Relaxed crystal structures

CaTm2Ge4O12 (Cmme), relaxed in HSE06:
{"group": "Cmme", "cell": {"a": 14.059, "b": 14.07, "c": 5.036}, "sites": [["Ca", "4c", 0, 0, 0], ["Tm", "4a", 0.25, 0, 0], ["Tm", "4e", 0.25, 0.25, 0], ["Ge", "16o", 0.1157, 0.1352, 0.495], ["O", "8m", 0, 0.1306, 0.6418], ["O", "8n", 0.1282, 0.25, 0.3322], ["O", "16o", 0.1245, 0.053, 0.2463], ["O", "16o", 0.1932, 0.1355, 0.7611]]}
